Relaxed structures from a DFT study of EtOH adsorbed on Mo(110), with half a layer of O in threefold hollows (2×1)

They can include metastable forms and reference structures, such as a clean host or a free molecule. Learned potentials proposed many of the starting structures, and made any amorphous part.

A slab (C2H6Mo64O9), relaxed in r2SCAN+rVV10 with the first 32 atoms held:
81
Lattice="10.8912 0 0 -3.6304 10.2683 0 0 0 29" pbc="T T F"
Mo 0.908 1.284 5
Mo 3.63 1.284 5
Mo 6.353 1.284 5
Mo 9.076 1.284 5
Mo 0 3.851 5
Mo 2.723 3.851 5
Mo 5.446 3.851 5
Mo 8.168 3.851 5
Mo -0.908 6.418 5
Mo 1.815 6.418 5
Mo 4.538 6.418 5
Mo 7.261 6.418 5
Mo -1.815 8.985 5
Mo 0.908 8.985 5
Mo 3.63 8.985 5
Mo 6.353 8.985 5
Mo 0 0 7.223
Mo 2.723 0 7.223
Mo 5.446 0 7.223
Mo 8.168 0 7.223
Mo -0.908 2.567 7.223
Mo 1.815 2.567 7.223
Mo 4.538 2.567 7.223
Mo 7.261 2.567 7.223
Mo -1.815 5.134 7.223
Mo 0.908 5.134 7.223
Mo 3.63 5.134 7.223
Mo 6.353 5.134 7.223
Mo -2.723 7.701 7.223
Mo 0 7.701 7.223
Mo 2.723 7.701 7.223
Mo 5.446 7.701 7.223
Mo 3.609 1.296 9.431
Mo 9.063 1.297 9.426
Mo 2.704 3.867 9.431
Mo 8.148 3.869 9.437
Mo 1.798 6.431 9.431
Mo 7.249 6.421 9.444
Mo 0.89 9.005 9.429
Mo 6.33 9.004 9.419
Mo 0.903 1.293 9.485
Mo 6.349 1.288 9.477
Mo -0.015 3.87 9.493
Mo 5.434 3.851 9.478
Mo -0.907 6.427 9.492
Mo 4.541 6.421 9.486
Mo -1.821 8.995 9.473
Mo 3.623 8.993 9.482
Mo 5.334 0.079 11.63
Mo 10.785 0.076 11.636
Mo 4.431 2.659 11.624
Mo 9.873 2.654 11.632
Mo 3.528 5.223 11.633
Mo 2.617 7.78 11.629
Mo 8.061 7.824 11.584
Mo 1.832 2.539 11.7
Mo 7.26 2.517 11.666
Mo 0.927 5.108 11.702
Mo 6.384 5.141 11.724
Mo 8.98 5.157 11.692
Mo 0.015 7.66 11.695
Mo 5.458 7.678 11.69
Mo -0.887 10.243 11.698
Mo 4.562 10.237 11.695
O 1.301 0.912 12.819
O 6.756 0.902 12.81
O 5.862 3.445 12.831
O 0.409 3.477 12.827
O -0.479 6.056 12.848
O 4.938 6.059 12.834
O -1.406 8.608 12.812
O 4.028 8.616 12.815
O 7.717 5.167 13.695
H 7.426 4.309 14.052
H 8.17 7.061 14.309
C 7.795 6.152 14.782
H 6.777 6.322 15.136
H -1.165 5.488 15.426
C 8.736 5.659 15.848
H 8.373 4.734 16.302
H -2.077 6.41 16.636

A slab (C2H6Mo64O9), relaxed in r2SCAN+rVV10 with the first 32 atoms held:
81
Lattice="10.8912 0 0 -3.6304 10.2683 0 0 0 29" pbc="T T F"
Mo 0.908 1.284 5
Mo 3.63 1.284 5
Mo 6.353 1.284 5
Mo 9.076 1.284 5
Mo 0 3.851 5
Mo 2.723 3.851 5
Mo 5.446 3.851 5
Mo 8.168 3.851 5
Mo -0.908 6.418 5
Mo 1.815 6.418 5
Mo 4.538 6.418 5
Mo 7.261 6.418 5
Mo -1.815 8.985 5
Mo 0.908 8.985 5
Mo 3.63 8.985 5
Mo 6.353 8.985 5
Mo 0 0 7.223
Mo 2.723 0 7.223
Mo 5.446 0 7.223
Mo 8.168 0 7.223
Mo -0.908 2.567 7.223
Mo 1.815 2.567 7.223
Mo 4.538 2.567 7.223
Mo 7.261 2.567 7.223
Mo -1.815 5.134 7.223
Mo 0.908 5.134 7.223
Mo 3.63 5.134 7.223
Mo 6.353 5.134 7.223
Mo -2.723 7.701 7.223
Mo 0 7.701 7.223
Mo 2.723 7.701 7.223
Mo 5.446 7.701 7.223
Mo 3.608 1.296 9.43
Mo 9.062 1.298 9.427
Mo 2.704 3.867 9.43
Mo 8.148 3.869 9.438
Mo 1.798 6.431 9.43
Mo 7.249 6.421 9.444
Mo 0.89 9.005 9.429
Mo 6.33 9.004 9.419
Mo 0.903 1.293 9.485
Mo 6.349 1.288 9.478
Mo -0.016 3.87 9.493
Mo 5.435 3.852 9.479
Mo -0.907 6.428 9.491
Mo 4.541 6.42 9.486
Mo -1.821 8.995 9.473
Mo 3.623 8.993 9.482
Mo 5.334 0.08 11.63
Mo 10.784 0.077 11.635
Mo 4.429 2.657 11.623
Mo 9.872 2.654 11.633
Mo 3.525 5.223 11.63
Mo 2.617 7.779 11.629
Mo 8.062 7.823 11.586
Mo 1.831 2.539 11.699
Mo 7.26 2.517 11.669
Mo 0.926 5.108 11.702
Mo 6.38 5.134 11.725
Mo 8.979 5.164 11.694
Mo 0.015 7.661 11.695
Mo 5.458 7.678 11.689
Mo -0.888 10.243 11.698
Mo 4.561 10.236 11.695
O 1.301 0.911 12.818
O 6.756 0.902 12.812
O 5.857 3.444 12.83
O 0.407 3.477 12.826
O -0.475 6.057 12.849
O 4.934 6.06 12.831
O -1.406 8.61 12.811
O 4.028 8.615 12.816
O 7.738 5.188 13.694
H 7.539 4.314 14.072
H 7.65 7.149 14.255
C 7.773 6.191 14.766
H -2.118 6.157 15.2
H 5.696 5.966 15.256
C 6.666 5.933 15.752
H 6.788 4.962 16.238
H 6.691 6.698 16.529

A slab (C2H6Mo64O9), relaxed in r2SCAN+rVV10 with the first 32 atoms held:
81
Lattice="10.8912 0 0 -3.6304 10.2683 0 0 0 29" pbc="T T F"
Mo 0.908 1.284 5
Mo 3.63 1.284 5
Mo 6.353 1.284 5
Mo 9.076 1.284 5
Mo 0 3.851 5
Mo 2.723 3.851 5
Mo 5.446 3.851 5
Mo 8.168 3.851 5
Mo -0.908 6.418 5
Mo 1.815 6.418 5
Mo 4.538 6.418 5
Mo 7.261 6.418 5
Mo -1.815 8.985 5
Mo 0.908 8.985 5
Mo 3.63 8.985 5
Mo 6.353 8.985 5
Mo 0 0 7.223
Mo 2.723 0 7.223
Mo 5.446 0 7.223
Mo 8.168 0 7.223
Mo -0.908 2.567 7.223
Mo 1.815 2.567 7.223
Mo 4.538 2.567 7.223
Mo 7.261 2.567 7.223
Mo -1.815 5.134 7.223
Mo 0.908 5.134 7.223
Mo 3.63 5.134 7.223
Mo 6.353 5.134 7.223
Mo -2.723 7.701 7.223
Mo 0 7.701 7.223
Mo 2.723 7.701 7.223
Mo 5.446 7.701 7.223
Mo 3.616 1.298 9.426
Mo 9.054 1.296 9.431
Mo 2.702 3.869 9.438
Mo 8.15 3.867 9.43
Mo 1.803 6.421 9.444
Mo 7.243 6.431 9.43
Mo 0.885 9.003 9.419
Mo 6.336 9.005 9.429
Mo 0.903 1.288 9.477
Mo 6.348 1.293 9.485
Mo -0.011 3.852 9.479
Mo 5.43 3.87 9.493
Mo -0.905 6.42 9.486
Mo 4.538 6.428 9.491
Mo -1.823 8.993 9.482
Mo 3.625 8.995 9.473
Mo 5.339 0.078 11.635
Mo 10.78 0.08 11.63
Mo 4.426 2.654 11.633
Mo 9.875 2.657 11.624
Mo 8.972 5.223 11.631
Mo 2.616 7.823 11.586
Mo 8.062 7.78 11.628
Mo 1.814 2.517 11.669
Mo 7.276 2.539 11.699
Mo 0.935 5.135 11.725
Mo 6.372 5.108 11.702
Mo 3.534 5.164 11.694
Mo 0.012 7.678 11.689
Mo 5.461 7.66 11.695
Mo -0.884 10.236 11.695
Mo 4.558 10.243 11.698
O 1.31 0.902 12.811
O 6.746 0.911 12.818
O 0.412 3.444 12.83
O 5.853 3.477 12.826
O -0.512 6.06 12.832
O 4.971 6.057 12.849
O -1.417 8.615 12.816
O 4.04 8.61 12.81
O 2.294 5.188 13.694
H 2.094 4.314 14.072
H 2.217 7.15 14.254
C 2.335 6.191 14.766
H 3.335 6.152 15.199
H 0.256 5.979 15.257
C 1.227 5.941 15.752
H 1.343 4.97 16.24
H 1.256 6.707 16.527

A slab (C2H6Mo64O9), relaxed in r2SCAN+rVV10 with the first 32 atoms held:
81
Lattice="10.8912 0 0 -3.6304 10.2683 0 0 0 29" pbc="T T F"
Mo 0.908 1.284 5
Mo 3.63 1.284 5
Mo 6.353 1.284 5
Mo 9.076 1.284 5
Mo 0 3.851 5
Mo 2.723 3.851 5
Mo 5.446 3.851 5
Mo 8.168 3.851 5
Mo -0.908 6.418 5
Mo 1.815 6.418 5
Mo 4.538 6.418 5
Mo 7.261 6.418 5
Mo -1.815 8.985 5
Mo 0.908 8.985 5
Mo 3.63 8.985 5
Mo 6.353 8.985 5
Mo 0 0 7.223
Mo 2.723 0 7.223
Mo 5.446 0 7.223
Mo 8.168 0 7.223
Mo -0.908 2.567 7.223
Mo 1.815 2.567 7.223
Mo 4.538 2.567 7.223
Mo 7.261 2.567 7.223
Mo -1.815 5.134 7.223
Mo 0.908 5.134 7.223
Mo 3.63 5.134 7.223
Mo 6.353 5.134 7.223
Mo -2.723 7.701 7.223
Mo 0 7.701 7.223
Mo 2.723 7.701 7.223
Mo 5.446 7.701 7.223
Mo 3.608 1.296 9.43
Mo 9.062 1.298 9.427
Mo 2.704 3.867 9.43
Mo 8.148 3.869 9.438
Mo 1.798 6.431 9.43
Mo 7.249 6.421 9.443
Mo 0.89 9.005 9.429
Mo 6.33 9.004 9.419
Mo 0.903 1.293 9.485
Mo 6.349 1.288 9.478
Mo -0.015 3.87 9.493
Mo 5.435 3.851 9.479
Mo -0.907 6.428 9.491
Mo 4.541 6.42 9.486
Mo -1.821 8.995 9.473
Mo 3.623 8.993 9.482
Mo 5.334 0.08 11.63
Mo 10.784 0.078 11.635
Mo 4.429 2.657 11.623
Mo 9.872 2.654 11.633
Mo 3.526 5.223 11.631
Mo 2.617 7.779 11.629
Mo 8.062 7.823 11.586
Mo 1.831 2.539 11.699
Mo 7.26 2.517 11.669
Mo 0.926 5.108 11.702
Mo 6.38 5.134 11.724
Mo 8.979 5.165 11.694
Mo 0.016 7.661 11.695
Mo 5.458 7.678 11.688
Mo -0.887 10.243 11.698
Mo 4.561 10.236 11.696
O 1.301 0.911 12.818
O 6.756 0.902 12.812
O 5.857 3.444 12.829
O 0.408 3.477 12.826
O -0.475 6.057 12.849
O 4.935 6.059 12.832
O -1.406 8.609 12.811
O 4.028 8.615 12.816
O 7.737 5.193 13.691
H 7.55 4.32 14.074
H 7.575 7.153 14.243
C 7.755 6.205 14.756
H -2.126 6.217 15.165
H 5.703 5.885 15.294
C 6.684 5.904 15.768
H 6.864 4.946 16.262
H 6.688 6.678 16.538

A slab (C2H6Mo64O9), relaxed in rev-vdW-DF2 with the first 32 atoms held:
81
Lattice="10.9054 0 0 -3.6351 10.2817 0 0 0 29.0377" pbc="T T F"
Mo 0.909 1.286 5.007
Mo 3.635 1.286 5.007
Mo 6.361 1.286 5.007
Mo 9.088 1.286 5.007
Mo 0 3.856 5.007
Mo 2.727 3.856 5.007
Mo 5.453 3.856 5.007
Mo 8.179 3.856 5.007
Mo -0.909 6.426 5.007
Mo 1.817 6.426 5.007
Mo 4.544 6.426 5.007
Mo 7.27 6.426 5.007
Mo -1.817 8.997 5.007
Mo 0.909 8.997 5.007
Mo 3.635 8.997 5.007
Mo 6.361 8.997 5.007
Mo 0 0 7.232
Mo 2.727 0 7.232
Mo 5.453 0 7.232
Mo 8.179 0 7.232
Mo -0.909 2.57 7.232
Mo 1.817 2.57 7.232
Mo 4.544 2.57 7.232
Mo 7.27 2.57 7.232
Mo -1.817 5.141 7.232
Mo 0.909 5.141 7.232
Mo 3.635 5.141 7.232
Mo 6.361 5.141 7.232
Mo -2.727 7.711 7.232
Mo 0 7.711 7.232
Mo 2.727 7.711 7.232
Mo 5.453 7.711 7.232
Mo 3.612 1.3 9.441
Mo 9.072 1.3 9.437
Mo 2.706 3.872 9.441
Mo 8.157 3.876 9.448
Mo 1.799 6.44 9.441
Mo 0.89 9.018 9.439
Mo 6.337 9.016 9.43
Mo 0.902 1.295 9.498
Mo 6.356 1.29 9.489
Mo -0.017 3.876 9.506
Mo 5.442 3.858 9.492
Mo -0.91 6.436 9.502
Mo 4.545 6.429 9.499
Mo 7.257 6.43 9.455
Mo -1.824 9.008 9.485
Mo 3.627 9.005 9.494
Mo 5.337 0.086 11.645
Mo 4.43 2.665 11.639
Mo 9.883 2.662 11.649
Mo 3.527 5.234 11.649
Mo 2.617 7.798 11.643
Mo 8.07 7.838 11.6
Mo 10.794 0.086 11.651
Mo 1.827 2.548 11.71
Mo 7.261 2.528 11.676
Mo 0.921 5.12 11.712
Mo 6.381 5.152 11.739
Mo 8.987 5.178 11.703
Mo 0.008 7.679 11.704
Mo 5.457 7.694 11.701
Mo -0.898 10.261 11.708
Mo 4.558 10.258 11.705
O 1.307 0.915 12.843
O 6.769 0.909 12.835
O -1.405 8.622 12.837
O 4.037 8.632 12.839
O 0.412 3.485 12.851
O 5.865 3.453 12.855
O -0.472 6.069 12.867
O 4.94 6.072 12.858
O 7.719 5.171 13.718
H 7.426 4.293 14.057
H 8.069 7.09 14.356
C 7.766 6.144 14.827
H 6.739 6.244 15.208
H -1.142 5.6 15.425
C 8.763 5.694 15.867
H 8.471 4.729 16.311
H -2.102 6.437 16.677

A slab (C2H6Mo64O9), relaxed in vdW-DF2 with the first 32 atoms held:
81
Lattice="11.1831 0 0 -3.7277 10.5435 0 0 0 29.7772" pbc="T T F"
Mo 0.932 1.318 5.134
Mo 3.727 1.318 5.134
Mo 6.523 1.318 5.134
Mo 9.319 1.318 5.134
Mo 0 3.954 5.134
Mo 2.796 3.954 5.134
Mo 5.592 3.954 5.134
Mo 8.387 3.954 5.134
Mo -0.932 6.59 5.134
Mo 1.864 6.59 5.134
Mo 4.66 6.59 5.134
Mo 7.456 6.59 5.134
Mo -1.864 9.226 5.134
Mo 0.932 9.226 5.134
Mo 3.727 9.226 5.134
Mo 6.523 9.226 5.134
Mo 0 0 7.417
Mo 2.796 0 7.417
Mo 5.592 0 7.417
Mo 8.387 0 7.417
Mo -0.932 2.636 7.417
Mo 1.864 2.636 7.417
Mo 4.66 2.636 7.417
Mo 7.456 2.636 7.417
Mo -1.864 5.272 7.417
Mo 0.932 5.272 7.417
Mo 3.727 5.272 7.417
Mo 6.523 5.272 7.417
Mo -2.796 7.907 7.417
Mo 0 7.907 7.417
Mo 2.796 7.907 7.417
Mo 5.592 7.907 7.417
Mo 0.929 1.327 9.742
Mo 3.705 1.334 9.683
Mo 6.522 1.324 9.733
Mo 9.304 1.333 9.679
Mo -0.015 3.974 9.749
Mo 2.775 3.971 9.683
Mo 5.586 3.958 9.737
Mo 8.365 3.975 9.687
Mo -0.931 6.598 9.748
Mo 1.845 6.605 9.683
Mo 4.665 6.592 9.742
Mo 7.444 6.597 9.695
Mo -1.867 9.237 9.728
Mo 0.912 9.248 9.68
Mo 3.723 9.234 9.738
Mo 6.497 9.247 9.67
Mo 5.458 0.083 11.944
Mo 4.526 2.728 11.94
Mo 10.118 2.731 11.943
Mo 3.598 5.361 11.948
Mo 2.667 7.995 11.941
Mo 8.257 8.039 11.898
Mo 11.057 0.078 11.95
Mo 1.891 2.596 12.015
Mo 7.465 2.58 11.981
Mo 0.968 5.236 12.016
Mo 6.559 5.265 12.03
Mo 9.2 5.301 12
Mo 0.029 7.86 12.007
Mo 5.615 7.875 12.003
Mo -0.899 10.508 12.014
Mo 4.694 10.505 12.009
O 1.334 0.922 13.142
O 6.937 0.92 13.133
O 6.012 3.534 13.146
O 0.421 3.56 13.148
O 5.065 6.209 13.148
O -1.445 8.825 13.135
O 4.138 8.837 13.136
O -0.485 6.212 13.161
O 7.971 5.277 14.186
H 7.629 4.43 14.533
H 8.413 7.183 14.836
C 8.124 6.25 15.317
H -1.037 5.655 15.778
H 7.14 6.364 15.773
C -1.993 5.767 16.29
H 8.911 4.812 16.743
H -1.88 6.501 17.092
